Relaxed structures from a DFT study of O at the coincidence interface of Cu(111) with C-terminated 3C-SiC(-1-1-1)

They can include metastable forms and reference structures, such as a clean host or a free molecule. Learned potentials proposed many of the starting structures, and made any amorphous part.

A slab (C36Cu91OSi36, net moment 8.8 μB), relaxed in r2SCAN with the first 31 atoms held:
164
Lattice="8.8487 2.1895 0 -6.3205 6.5684 0 0 0 35.66" pbc="T T F"
C 0.001 0 13.914
C 5.888 1.47 13.917
C -2.095 2.189 13.915
C 0.859 2.925 13.917
C 3.794 3.649 13.915
C -1.263 5.109 13.92
C 1.683 5.848 13.915
C 4.634 6.553 13.917
C -3.376 7.29 13.915
Si -0.4 1.71 14.564
Si 2.542 2.425 14.586
Si 5.479 3.177 14.586
Si -2.523 3.885 14.578
Si 0.427 4.629 14.578
Si 3.36 5.345 14.586
Si -4.638 6.062 14.564
Si -1.692 6.812 14.578
Si 1.25 7.555 14.564
Cu 0.001 0 16.609
Cu 1.297 2.202 16.744
Cu 6.296 2.211 16.744
Cu 3.789 6.535 16.744
Cu -1.202 2.198 16.786
Cu 3.759 2.184 16.779
Cu 2.542 4.412 16.779
Cu 5.08 4.352 16.779
Cu -3.814 6.511 16.786
Cu 1.227 6.617 16.786
Cu -2.509 4.326 16.877
Cu 0.038 4.421 16.877
Cu -1.317 6.58 16.877
O -0.175 0.715 5.267
C 2.548 8.684 6.36
C 2.955 0.741 6.501
C 5.892 1.467 6.501
C 0.859 2.938 6.505
C 3.792 3.657 6.504
C -4.213 4.383 6.51
C 6.721 4.388 6.505
C -1.264 5.113 6.508
C 1.687 5.843 6.51
Si -0.429 1.739 6.819
Si 2.531 2.441 6.942
Si 5.473 3.168 6.942
Si -2.529 3.898 6.947
Si 0.422 4.63 6.947
Si 3.372 5.357 6.945
Si -1.685 6.816 6.943
Si -4.599 6.086 6.973
Si 1.234 7.529 6.973
C -0.418 1.695 8.838
C 2.531 2.434 8.883
C 5.476 3.161 8.883
C -2.527 3.895 8.885
C 0.423 4.627 8.885
C 3.374 5.353 8.887
C -4.637 6.082 8.882
C -1.686 6.813 8.886
C 1.269 7.543 8.882
Si 1.26 1.221 9.486
Si 4.213 1.947 9.502
Si 7.168 2.682 9.486
Si -0.838 3.399 9.483
Si 2.108 4.137 9.5
Si 5.06 4.864 9.5
Si -2.949 5.594 9.505
Si 0 6.327 9.505
Si 2.952 7.053 9.503
C 1.264 1.217 11.386
C 4.211 1.946 11.396
C 7.166 2.678 11.386
C -0.836 3.403 11.385
C 2.11 4.139 11.395
C 5.061 4.863 11.395
C -2.95 5.592 11.396
C -0.001 6.329 11.396
C 2.951 7.056 11.394
Si 0.001 0.002 12.015
Si 5.898 1.466 12.023
Si -2.098 2.19 12.021
Si 0.849 2.919 12.022
Si 3.794 3.649 12.025
Si -1.262 5.107 12.027
Si 1.684 5.843 12.025
Si 4.634 6.563 12.025
Si -3.373 7.294 12.022
Cu 0.017 1.448 18.832
Cu -5.071 5.823 18.832
Cu 1.262 8.042 18.833
Cu 2.538 1.442 18.871
Cu 5.058 1.475 18.89
Cu -1.251 3.641 18.9
Cu 1.282 3.632 18.889
Cu 3.792 3.644 18.888
Cu 6.326 3.659 18.87
Cu -2.537 5.823 18.9
Cu -0.004 5.847 18.901
Cu 2.513 5.832 18.871
Cu 5.037 5.825 18.889
Cu 1.261 0.716 20.917
Cu -2.533 2.914 20.944
Cu 0.007 2.903 20.937
Cu 2.534 2.902 20.945
Cu 5.059 2.921 20.946
Cu 7.588 2.915 20.918
Cu -3.807 5.098 20.937
Cu 1.262 5.097 20.946
Cu 3.78 5.099 20.945
Cu -2.527 7.29 20.945
Cu 0.002 7.301 20.94
Cu 2.52 7.294 20.918
Cu -1.266 5.1 20.953
Cu -1.27 2.172 22.996
Cu 1.259 2.167 22.998
Cu 3.79 2.172 23.006
Cu 6.318 2.178 22.998
Cu -2.54 4.365 23.002
Cu -0.008 4.359 23.002
Cu 2.518 4.358 23.005
Cu 5.047 4.367 23.005
Cu -3.802 6.552 22.997
Cu -1.268 6.555 23.002
Cu 1.257 6.553 22.997
Cu 3.777 6.552 22.998
Cu 2.521 8.741 22.992
Cu -0.009 1.443 25.064
Cu 2.52 1.443 25.066
Cu 5.05 1.444 25.066
Cu -1.276 3.633 25.065
Cu 1.252 3.63 25.066
Cu 3.782 3.633 25.067
Cu 6.311 3.635 25.064
Cu -5.067 5.823 25.063
Cu -2.538 5.825 25.066
Cu -0.009 5.822 25.065
Cu 2.516 5.821 25.064
Cu 5.044 5.825 25.065
Cu 1.255 8.012 25.064
Cu 1.25 0.703 27.121
Cu -2.545 2.894 27.122
Cu -0.017 2.892 27.122
Cu 2.512 2.894 27.122
Cu 5.042 2.894 27.122
Cu 7.569 2.894 27.12
Cu -3.806 5.085 27.122
Cu -1.278 5.082 27.123
Cu 1.249 5.081 27.123
Cu 3.777 5.084 27.122
Cu -2.54 7.274 27.123
Cu -0.013 7.271 27.123
Cu 2.514 7.272 27.121
Cu -1.28 2.162 29.164
Cu 1.248 2.163 29.164
Cu 3.777 2.163 29.164
Cu 6.305 2.161 29.163
Cu -2.543 4.353 29.165
Cu -0.015 4.351 29.166
Cu 2.514 4.352 29.165
Cu 5.041 4.352 29.164
Cu -3.806 6.543 29.164
Cu -1.278 6.541 29.166
Cu 1.251 6.54 29.165
Cu 3.779 6.543 29.164
Cu 2.514 8.731 29.163

A slab (C36Cu91OSi36, net moment 8.8 μB), relaxed in r2SCAN with the first 31 atoms held:
164
Lattice="8.8487 2.1895 0 -6.3205 6.5684 0 0 0 35.66" pbc="T T F"
C 0.001 0 13.914
C 5.888 1.47 13.917
C -2.095 2.189 13.915
C 0.859 2.925 13.917
C 3.794 3.649 13.915
C -1.263 5.109 13.92
C 1.683 5.848 13.915
C 4.634 6.553 13.917
C -3.376 7.29 13.915
Si -0.4 1.71 14.564
Si 2.542 2.425 14.586
Si 5.479 3.177 14.586
Si -2.523 3.885 14.578
Si 0.427 4.629 14.578
Si 3.36 5.345 14.586
Si -4.638 6.062 14.564
Si -1.692 6.812 14.578
Si 1.25 7.555 14.564
Cu 0.001 0 16.609
Cu 1.297 2.202 16.744
Cu 6.296 2.211 16.744
Cu 3.789 6.535 16.744
Cu -1.202 2.198 16.786
Cu 3.759 2.184 16.779
Cu 2.542 4.412 16.779
Cu 5.08 4.352 16.779
Cu -3.814 6.511 16.786
Cu 1.227 6.617 16.786
Cu -2.509 4.326 16.877
Cu 0.038 4.421 16.877
Cu -1.317 6.58 16.877
C 0.002 0 6.5
C 2.951 0.73 6.5
C 5.9 1.459 6.5
C -2.106 2.189 6.5
C 0.844 2.92 6.5
C 3.794 3.649 6.5
C -4.212 4.379 6.5
C -1.263 5.109 6.501
C 1.687 5.839 6.5
Si -0.42 1.703 6.936
Si 2.529 2.433 6.936
Si 5.479 3.162 6.936
Si -2.526 3.892 6.937
Si 0.423 4.623 6.937
Si 3.373 5.352 6.936
Si -4.633 6.082 6.936
Si -1.684 6.812 6.937
Si 1.266 7.541 6.936
C -0.42 1.703 8.88
C 2.529 2.434 8.88
C 5.479 3.162 8.88
C -2.526 3.891 8.881
C 0.423 4.624 8.881
C 3.374 5.352 8.88
C -4.633 6.082 8.88
C -1.685 6.811 8.881
C 1.265 7.541 8.88
Si 1.266 1.216 9.495
Si 4.214 1.946 9.496
Si 7.165 2.676 9.495
Si -0.839 3.406 9.497
Si 2.109 4.137 9.496
Si 5.059 4.864 9.496
Si -2.948 5.594 9.497
Si 0 6.326 9.497
Si 2.951 7.055 9.495
C 1.266 1.216 11.39
C 4.211 1.945 11.392
C 7.165 2.676 11.39
C -0.837 3.407 11.393
C 2.11 4.139 11.392
C 5.061 4.863 11.393
C -2.949 5.591 11.393
C -0.001 6.328 11.393
C 2.951 7.055 11.39
Si 0.001 0 12.016
Si 5.897 1.464 12.023
Si -2.1 2.19 12.022
Si 0.85 2.92 12.023
Si 3.794 3.649 12.023
Si -1.263 5.109 12.028
Si 1.684 5.843 12.022
Si 4.634 6.563 12.023
Si -3.372 7.293 12.023
Cu 0.017 1.45 18.832
Cu -5.07 5.826 18.836
Cu 1.263 8.045 18.831
Cu 2.539 1.445 18.869
Cu 5.06 1.478 18.89
Cu -1.25 3.643 18.901
Cu 1.284 3.635 18.889
Cu 3.793 3.646 18.889
Cu 6.327 3.661 18.872
Cu -2.536 5.827 18.9
Cu -0.003 5.85 18.901
Cu 2.515 5.835 18.869
Cu 5.04 5.827 18.888
Cu 1.263 0.719 20.918
Cu -2.532 2.917 20.947
Cu 0.01 2.904 20.936
Cu 2.536 2.904 20.947
Cu 5.059 2.923 20.947
Cu 7.588 2.915 20.918
Cu -3.806 5.101 20.938
Cu -1.266 5.103 20.95
Cu 1.263 5.1 20.944
Cu 3.782 5.101 20.944
Cu -2.527 7.294 20.945
Cu 0.002 7.304 20.941
Cu 2.52 7.296 20.918
Cu -1.265 2.178 22.993
Cu 1.263 2.175 22.999
Cu 3.795 2.181 23.01
Cu 6.32 2.185 23.003
Cu -2.537 4.37 23.004
Cu -0.005 4.366 22.994
Cu 2.522 4.368 23.002
Cu 5.051 4.372 23.009
Cu -3.8 6.557 22.997
Cu -1.268 6.561 23
Cu 1.259 6.561 22.999
Cu 3.78 6.561 22.998
Cu 2.525 8.748 22.992
Cu -0.003 1.444 25.064
Cu 2.522 1.443 25.065
Cu 5.048 1.443 25.069
Cu -1.272 3.636 25.058
Cu 1.255 3.636 25.06
Cu 3.782 3.646 25.07
Cu 6.321 3.637 25.067
Cu -5.064 5.826 25.071
Cu -2.538 5.828 25.066
Cu -0.009 5.825 25.058
Cu 2.521 5.829 25.067
Cu 5.044 5.832 25.066
Cu 1.262 8.018 25.064
Cu 1.254 0.706 27.138
Cu -2.547 2.907 27.106
Cu -0.015 2.899 27.11
Cu 2.517 2.894 27.106
Cu 5.047 2.902 27.096
Cu 7.591 2.894 27.145
Cu -3.806 5.098 27.141
Cu -1.273 5.095 27.111
Cu 1.258 5.089 27.11
Cu 3.781 5.112 27.146
Cu -2.551 7.272 27.146
Cu 0 7.285 27.106
Cu 2.525 7.284 27.14
Cu -1.29 2.183 29.148
Cu 1.25 2.212 29.137
Cu 3.796 2.183 29.145
Cu 6.293 2.178 29.145
Cu -2.501 4.342 29.138
Cu 2.515 4.341 29.148
Cu 5.047 4.342 29.146
Cu 1.22 6.527 29.136
Cu -1.255 6.556 29.148
Cu -0.01 4.36 29.16
Cu 8.77 2.213 29.254
Cu 3.781 6.47 29.257
Cu -3.731 6.589 29.253
O -5.065 5.823 30.315

A slab (C36Cu90OSi36, net moment 6.8 μB), relaxed in r2SCAN with the first 31 atoms held:
163
Lattice="8.8487 2.1895 0 -6.3205 6.5684 0 0 0 35.66" pbc="T T F"
C 0.001 0 13.914
C 5.888 1.47 13.917
C -2.095 2.189 13.915
C 0.859 2.925 13.917
C 3.794 3.649 13.915
C -1.263 5.109 13.92
C 1.683 5.848 13.915
C 4.634 6.553 13.917
C -3.376 7.29 13.915
Si -0.4 1.71 14.564
Si 2.542 2.425 14.586
Si 5.479 3.177 14.586
Si -2.523 3.885 14.578
Si 0.427 4.629 14.578
Si 3.36 5.345 14.586
Si -4.638 6.062 14.564
Si -1.692 6.812 14.578
Si 1.25 7.555 14.564
Cu 0.001 0 16.609
Cu 1.297 2.202 16.744
Cu 6.296 2.211 16.744
Cu 3.789 6.535 16.744
Cu -1.202 2.198 16.786
Cu 3.759 2.184 16.779
Cu 2.542 4.412 16.779
Cu 5.08 4.352 16.779
Cu -3.814 6.511 16.786
Cu 1.227 6.617 16.786
Cu -2.509 4.326 16.877
Cu 0.038 4.421 16.877
Cu -1.317 6.58 16.877
O 0.772 2.849 4.959
C 0.855 2.933 6.283
C 0.002 0.002 6.499
C -2.101 2.188 6.501
C 3.782 3.635 6.507
C -1.277 5.108 6.497
C 1.675 5.829 6.507
C 4.625 6.555 6.498
C -3.371 7.282 6.496
C -0.422 8.026 6.5
Si 5.476 3.159 6.936
Si -2.535 3.889 6.932
Si 3.362 5.34 6.936
Si -4.636 6.07 6.931
Si -1.686 6.81 6.934
Si 1.263 7.539 6.936
Si -0.427 1.692 6.965
Si 2.532 2.403 6.962
Si 0.396 4.628 6.963
C -0.409 1.714 8.871
C 2.521 2.433 8.877
C 5.479 3.162 8.88
C -2.527 3.89 8.879
C 0.422 4.617 8.878
C 3.371 5.349 8.881
C -4.634 6.08 8.878
C -1.686 6.811 8.88
C 1.266 7.542 8.879
Si 1.269 1.212 9.501
Si 4.212 1.946 9.497
Si 7.166 2.678 9.492
Si -0.843 3.41 9.503
Si 2.108 4.137 9.501
Si 5.057 4.864 9.498
Si -2.949 5.593 9.497
Si 0 6.326 9.498
Si 2.951 7.053 9.496
C 1.265 1.215 11.392
C 4.211 1.946 11.391
C 7.167 2.679 11.386
C -0.838 3.407 11.394
C 2.109 4.139 11.393
C 5.06 4.863 11.393
C -2.95 5.591 11.392
C -0.001 6.328 11.392
C 2.951 7.055 11.39
Si 5.898 1.465 12.022
Si -2.1 2.191 12.024
Si 0.85 2.92 12.025
Si 3.793 3.649 12.025
Si -1.263 5.11 12.03
Si 1.683 5.843 12.024
Si -6.319 6.568 12.017
Si 4.634 6.563 12.024
Si -3.371 7.293 12.024
Cu 0.018 1.449 18.832
Cu -5.069 5.824 18.834
Cu 1.264 8.043 18.833
Cu 2.54 1.444 18.87
Cu 5.06 1.477 18.89
Cu -1.25 3.642 18.901
Cu 1.283 3.634 18.889
Cu 3.793 3.646 18.889
Cu 6.327 3.66 18.871
Cu -2.536 5.824 18.9
Cu -0.003 5.848 18.901
Cu 2.514 5.834 18.871
Cu 5.038 5.826 18.889
Cu 1.263 0.716 20.917
Cu -2.533 2.913 20.946
Cu 0.008 2.901 20.938
Cu 2.533 2.901 20.945
Cu 5.058 2.921 20.946
Cu 7.589 2.914 20.917
Cu -3.805 5.098 20.938
Cu 1.263 5.096 20.945
Cu 3.78 5.099 20.946
Cu -2.526 7.291 20.944
Cu 0.002 7.301 20.939
Cu 2.522 7.295 20.918
Cu -1.265 5.099 20.953
Cu -1.266 2.173 22.998
Cu 1.262 2.171 23.005
Cu 3.79 2.175 23.006
Cu 6.319 2.182 22.995
Cu -2.536 4.367 23.003
Cu -0.004 4.36 23.001
Cu 2.519 4.362 23.006
Cu 5.048 4.37 23.007
Cu -3.798 6.556 22.998
Cu -1.265 6.557 23
Cu 1.261 6.558 22.993
Cu 3.781 6.557 22.999
Cu 2.525 8.747 22.992
Cu -0.005 1.444 25.073
Cu 2.52 1.445 25.075
Cu 5.05 1.443 25.059
Cu -1.268 3.628 25.063
Cu 1.255 3.627 25.076
Cu 3.777 3.631 25.065
Cu 6.311 3.633 25.062
Cu -5.063 5.83 25.061
Cu -2.533 5.825 25.063
Cu -0.004 5.82 25.058
Cu 2.518 5.824 25.062
Cu 5.047 5.826 25.063
Cu 1.257 8.016 25.057
Cu -2.538 2.9 27.112
Cu 5.042 2.898 27.108
Cu 7.58 2.902 27.118
Cu -3.805 5.089 27.113
Cu -1.273 5.081 27.11
Cu 1.255 5.076 27.12
Cu 3.783 5.084 27.112
Cu -2.544 7.279 27.121
Cu -0.008 7.275 27.108
Cu 2.52 7.278 27.107
Cu 1.255 0.729 27.155
Cu 0.008 2.883 27.159
Cu 2.497 2.885 27.157
Cu -1.302 2.164 29.132
Cu 3.806 2.164 29.131
Cu -0.022 4.377 29.133
Cu 2.53 4.378 29.133
Cu -3.789 6.525 29.133
Cu 2.503 8.713 29.129
Cu 6.316 2.164 29.157
Cu -2.534 4.348 29.161
Cu 5.036 4.355 29.159
Cu -1.277 6.55 29.16
Cu 1.251 6.538 29.159
Cu 3.786 6.554 29.159

A slab (C36Cu90OSi36, net moment 8.8 μB), relaxed in r2SCAN with the first 31 atoms held:
163
Lattice="8.8487 2.1895 0 -6.3205 6.5684 0 0 0 35.66" pbc="T T F"
C 0.001 0 13.914
C 5.888 1.47 13.917
C -2.095 2.189 13.915
C 0.859 2.925 13.917
C 3.794 3.649 13.915
C -1.263 5.109 13.92
C 1.683 5.848 13.915
C 4.634 6.553 13.917
C -3.376 7.29 13.915
Si -0.4 1.71 14.564
Si 2.542 2.425 14.586
Si 5.479 3.177 14.586
Si -2.523 3.885 14.578
Si 0.427 4.629 14.578
Si 3.36 5.345 14.586
Si -4.638 6.062 14.564
Si -1.692 6.812 14.578
Si 1.25 7.555 14.564
Cu 0.001 0 16.609
Cu 1.297 2.202 16.744
Cu 6.296 2.211 16.744
Cu 3.789 6.535 16.744
Cu -1.202 2.198 16.786
Cu 3.759 2.184 16.779
Cu 2.542 4.412 16.779
Cu 5.08 4.352 16.779
Cu -3.814 6.511 16.786
Cu 1.227 6.617 16.786
Cu -2.509 4.326 16.877
Cu 0.038 4.421 16.877
Cu -1.317 6.58 16.877
C 0.001 0 6.5
C 2.951 0.73 6.5
C -2.106 2.189 6.5
C 0.844 2.92 6.5
C 3.794 3.649 6.5
C -4.212 4.379 6.5
C -1.263 5.109 6.501
C 1.687 5.838 6.5
C -0.42 8.028 6.5
Si -0.42 1.703 6.936
Si 2.529 2.433 6.936
Si 5.479 3.162 6.936
Si -2.527 3.892 6.937
Si 0.423 4.622 6.937
Si 3.373 5.352 6.936
Si -4.634 6.082 6.936
Si -1.685 6.812 6.937
Si 1.265 7.541 6.936
C -0.42 1.703 8.88
C 2.529 2.434 8.88
C 5.478 3.161 8.88
C -2.526 3.891 8.881
C 0.423 4.624 8.881
C 3.373 5.352 8.88
C -4.633 6.082 8.88
C -1.686 6.811 8.881
C 1.265 7.541 8.88
Si 1.265 1.216 9.495
Si 4.213 1.946 9.496
Si 7.165 2.676 9.495
Si -0.84 3.406 9.497
Si 2.108 4.137 9.496
Si 5.059 4.864 9.496
Si -2.949 5.594 9.497
Si 0 6.326 9.497
Si 2.951 7.055 9.495
C 1.265 1.216 11.391
C 4.211 1.945 11.393
C 7.165 2.676 11.39
C -0.837 3.407 11.393
C 2.109 4.139 11.393
C 5.06 4.863 11.393
C -2.95 5.591 11.393
C -0.002 6.328 11.393
C 2.951 7.055 11.39
Si 0.001 0 12.015
Si 5.897 1.464 12.023
Si -2.1 2.19 12.022
Si 0.85 2.92 12.023
Si 3.794 3.649 12.023
Si -1.263 5.109 12.028
Si 1.683 5.843 12.022
Si 4.634 6.563 12.023
Si -3.372 7.293 12.022
Cu 0.018 1.45 18.832
Cu -5.068 5.824 18.835
Cu 1.265 8.044 18.834
Cu 2.541 1.444 18.868
Cu 5.061 1.478 18.89
Cu -1.25 3.644 18.9
Cu 1.282 3.635 18.888
Cu 3.795 3.647 18.886
Cu 6.328 3.661 18.872
Cu -2.536 5.824 18.9
Cu 2.515 5.836 18.872
Cu 5.039 5.826 18.889
Cu -0.004 5.85 18.901
Cu 1.265 0.716 20.915
Cu -2.53 2.915 20.948
Cu 0.007 2.905 20.936
Cu 2.534 2.904 20.939
Cu 5.061 2.924 20.943
Cu 7.592 2.917 20.92
Cu -3.802 5.096 20.941
Cu 1.263 5.101 20.945
Cu 3.781 5.099 20.944
Cu -2.525 7.292 20.94
Cu 0.004 7.305 20.94
Cu 2.524 7.298 20.924
Cu -1.265 5.102 20.956
Cu -1.262 2.181 23.006
Cu 1.259 2.177 22.993
Cu 3.794 2.179 22.994
Cu 6.323 2.191 22.997
Cu -2.529 4.363 23.018
Cu -0.005 4.365 23.004
Cu 2.518 4.364 23.003
Cu 5.054 4.376 23.005
Cu -3.795 6.552 22.987
Cu -1.265 6.562 22.997
Cu 1.262 6.565 22.997
Cu 3.785 6.552 23
Cu 2.528 8.757 22.999
Cu 2.52 1.438 25.033
Cu 3.791 3.64 25.042
Cu -5.064 5.821 25.046
Cu 5.051 1.448 25.054
Cu -0.002 1.462 25.092
Cu -1.253 3.627 25.106
Cu 1.252 3.636 25.073
Cu 6.318 3.643 25.07
Cu -2.533 5.819 25.062
Cu -0.01 5.829 25.057
Cu 2.52 5.827 25.061
Cu 5.051 5.817 25.089
Cu 1.258 8.029 25.064
Cu 1.269 0.705 27.106
Cu 2.55 2.877 27.058
Cu 5.057 2.904 27.101
Cu 7.591 2.925 27.135
Cu -3.821 5.072 27.112
Cu -1.287 5.099 27.126
Cu 1.242 5.123 27.102
Cu 3.749 5.059 27.145
Cu -2.559 7.282 27.096
Cu -0.02 7.294 27.108
Cu 2.517 7.289 27.104
Cu -2.516 2.898 27.158
Cu 0.077 2.906 27.217
Cu 3.791 2.176 29.095
Cu 2.348 4.213 29.144
Cu -3.818 6.514 29.113
Cu 1.222 6.597 29.146
Cu 2.522 8.7 29.128
Cu -1.229 2.194 29.243
Cu 6.324 2.231 29.16
Cu -2.612 4.369 29.171
Cu 5.014 4.353 29.162
Cu 3.715 6.491 29.156
Cu -1.327 6.639 29.151
O 0.634 2.918 29.265
Cu -0.161 4.596 29.264

A slab (C36Cu91OSi36, net moment 8.8 μB), relaxed in r2SCAN with the first 31 atoms held:
164
Lattice="8.8487 2.1895 0 -6.3205 6.5684 0 0 0 35.66" pbc="T T F"
C 0.001 0 13.914
C 5.888 1.47 13.917
C -2.095 2.189 13.915
C 0.859 2.925 13.917
C 3.794 3.649 13.915
C -1.263 5.109 13.92
C 1.683 5.848 13.915
C 4.634 6.553 13.917
C -3.376 7.29 13.915
Si -0.4 1.71 14.564
Si 2.542 2.425 14.586
Si 5.479 3.177 14.586
Si -2.523 3.885 14.578
Si 0.427 4.629 14.578
Si 3.36 5.345 14.586
Si -4.638 6.062 14.564
Si -1.692 6.812 14.578
Si 1.25 7.555 14.564
Cu 0.001 0 16.609
Cu 1.297 2.202 16.744
Cu 6.296 2.211 16.744
Cu 3.789 6.535 16.744
Cu -1.202 2.198 16.786
Cu 3.759 2.184 16.779
Cu 2.542 4.412 16.779
Cu 5.08 4.352 16.779
Cu -3.814 6.511 16.786
Cu 1.227 6.617 16.786
Cu -2.509 4.326 16.877
Cu 0.038 4.421 16.877
Cu -1.317 6.58 16.877
C 0.002 0 6.5
C 2.951 0.73 6.5
C 5.9 1.459 6.5
C -2.105 2.189 6.5
C 0.844 2.92 6.5
C 3.794 3.649 6.5
C -4.211 4.379 6.5
C -1.262 5.109 6.501
C 1.687 5.839 6.5
Si -0.42 1.703 6.936
Si 2.53 2.433 6.936
Si 5.479 3.162 6.936
Si -2.526 3.892 6.937
Si 0.423 4.623 6.937
Si 3.373 5.352 6.936
Si -4.633 6.082 6.936
Si -1.684 6.812 6.937
Si 1.266 7.542 6.936
C -0.42 1.703 8.88
C 2.529 2.434 8.88
C 5.479 3.162 8.88
C -2.526 3.892 8.881
C 0.423 4.624 8.881
C 3.374 5.352 8.88
C -4.633 6.082 8.88
C -1.685 6.811 8.881
C 1.266 7.542 8.88
Si 1.266 1.217 9.495
Si 4.214 1.946 9.497
Si 7.165 2.676 9.495
Si -0.839 3.406 9.497
Si 2.109 4.137 9.497
Si 5.059 4.864 9.496
Si -2.948 5.594 9.497
Si 0 6.326 9.497
Si 2.951 7.055 9.495
C 1.266 1.216 11.39
C 4.212 1.945 11.393
C 7.165 2.676 11.391
C -0.837 3.407 11.393
C 2.11 4.139 11.393
C 5.06 4.863 11.392
C -2.949 5.591 11.393
C -0.001 6.329 11.393
C 2.951 7.055 11.391
Si 0.002 0 12.016
Si 5.897 1.464 12.023
Si -2.1 2.19 12.022
Si 0.85 2.92 12.023
Si 3.794 3.649 12.023
Si -1.262 5.109 12.028
Si 1.684 5.843 12.022
Si 4.635 6.563 12.023
Si -3.372 7.293 12.023
Cu 0.016 1.451 18.834
Cu -5.071 5.825 18.832
Cu 1.262 8.046 18.833
Cu 2.538 1.445 18.87
Cu 5.058 1.478 18.89
Cu -1.251 3.644 18.9
Cu 1.282 3.636 18.89
Cu 3.792 3.646 18.888
Cu 6.326 3.662 18.871
Cu -2.537 5.825 18.899
Cu -0.004 5.849 18.9
Cu 2.514 5.835 18.871
Cu 5.037 5.827 18.888
Cu 1.259 0.718 20.918
Cu -2.533 2.916 20.946
Cu 0.006 2.905 20.939
Cu 2.53 2.904 20.944
Cu 5.056 2.923 20.947
Cu 7.586 2.917 20.918
Cu -3.808 5.1 20.935
Cu 1.261 5.101 20.945
Cu 3.78 5.099 20.943
Cu -2.529 7.292 20.944
Cu 0 7.304 20.941
Cu 2.519 7.296 20.918
Cu -1.267 5.103 20.951
Cu -1.269 2.177 22.999
Cu 1.257 2.173 23.003
Cu 3.788 2.179 23.002
Cu 6.319 2.188 23.002
Cu -2.539 4.372 22.999
Cu -0.006 4.368 22.998
Cu 2.518 4.363 23.003
Cu 5.048 4.372 23.01
Cu -3.804 6.556 22.994
Cu -1.269 6.562 22.999
Cu 1.258 6.562 23.001
Cu 3.778 6.556 22.993
Cu 2.518 8.748 22.996
Cu -0.011 1.443 25.074
Cu 2.516 1.442 25.064
Cu 5.049 1.45 25.061
Cu -1.275 3.635 25.058
Cu 1.245 3.635 25.064
Cu 3.781 3.632 25.065
Cu 6.312 3.639 25.076
Cu -5.071 5.825 25.057
Cu -2.539 5.828 25.061
Cu -0.013 5.83 25.064
Cu 2.519 5.828 25.062
Cu 5.048 5.829 25.063
Cu 1.251 8.017 25.075
Cu 1.24 0.703 27.138
Cu -2.533 2.898 27.139
Cu -0.033 2.897 27.134
Cu 2.505 2.9 27.104
Cu 5.052 2.89 27.134
Cu 7.57 2.902 27.144
Cu -3.805 5.093 27.107
Cu -1.279 5.092 27.107
Cu 1.251 5.097 27.105
Cu 3.782 5.087 27.104
Cu -2.542 7.28 27.107
Cu -0.015 7.292 27.14
Cu 2.518 7.295 27.133
Cu 1.281 2.194 29.143
Cu 3.757 2.16 29.142
Cu -2.538 4.376 29.148
Cu -0.017 4.38 29.144
Cu 2.511 4.361 29.15
Cu 5.002 4.378 29.144
Cu -3.799 6.536 29.147
Cu -1.297 6.547 29.148
Cu 1.251 6.508 29.145
Cu 3.794 6.54 29.142
Cu 6.237 2.141 29.268
Cu -1.275 2.241 29.27
Cu 2.568 8.699 29.266
O 7.566 2.899 30.35
